Relaxed structures from a DFT study of these cases:
- bulk tetragonal (P4mm) KNbO3; stress-free
- bulk rock-salt VN; stress-free
- a shorted capacitor of tetragonal (P4mm) KNbO3 (001) between VN(001) electrodes; 17 cation planes thick, ending in KO, rock-salt VN strained to fit the film, abrupt single-domain model

They can include metastable forms, forms that only their symmetry keeps from distorting, and reference structures, such as a clean host or a free molecule. Many lattices were held, and may come from another functional. Learned potentials proposed many of the starting structures, and made any amorphous part.

A periodic stack of film and electrode (9 K, 10 N, 8 Nb, 25 O and 10 V atoms), relaxed in r2SCAN+rVV10 with its third lattice vector free:
62
Lattice="3.9696 0 0 0 3.9696 0 0 0 45.9888" pbc="T T T"
O 1.985 0 1.707
O 0 1.985 1.707
Nb 1.985 1.985 1.951
O 1.985 1.985 3.772
K 0 0 3.925
O 1.985 0 5.843
O 0 1.985 5.843
Nb 1.985 1.985 6.032
O 1.985 1.985 7.884
K 0 0 7.987
O 1.985 0 9.932
O 0 1.985 9.932
Nb 1.985 1.985 10.069
K 0 0 12.03
O 1.985 1.985 11.956
O 1.985 0 13.994
O 0 1.985 13.994
Nb 1.985 1.985 14.063
K 0 0 16.033
O 1.985 1.985 16.012
O 1.985 0 18.036
O 0 1.985 18.036
Nb 1.985 1.985 18.015
K 0 0 20.024
O 1.985 1.985 20.067
Nb 1.985 1.985 21.979
O 1.985 0 22.087
O 0 1.985 22.087
K 0 0 24.042
O 1.985 1.985 24.138
Nb 1.985 1.985 25.997
O 1.985 0 26.181
O 0 1.985 26.181
K 0 0 28.096
O 1.985 1.985 28.257
Nb 1.985 1.985 30.077
O 1.985 0 30.329
O 0 1.985 30.329
K 0 0 32.084
O 1.985 1.985 32.582
V 1.985 1.985 34.268
N 1.985 0 34.808
N 0 1.985 34.808
V 0 0 35.087
N 1.985 1.985 36.844
V 1.985 0 36.915
V 0 1.985 36.915
N 0 0 37.003
N 1.985 0 38.997
N 0 1.985 38.997
V 1.985 1.985 38.959
V 0 0 39.134
N 0 0 41.097
V 1.985 0 41.062
V 0 1.985 41.062
N 1.985 1.985 41.147
V 0 0 42.962
N 1.985 0 43.217
N 0 1.985 43.217
V 1.985 1.985 43.759
O 1.985 1.985 45.451
K 0 0 45.949
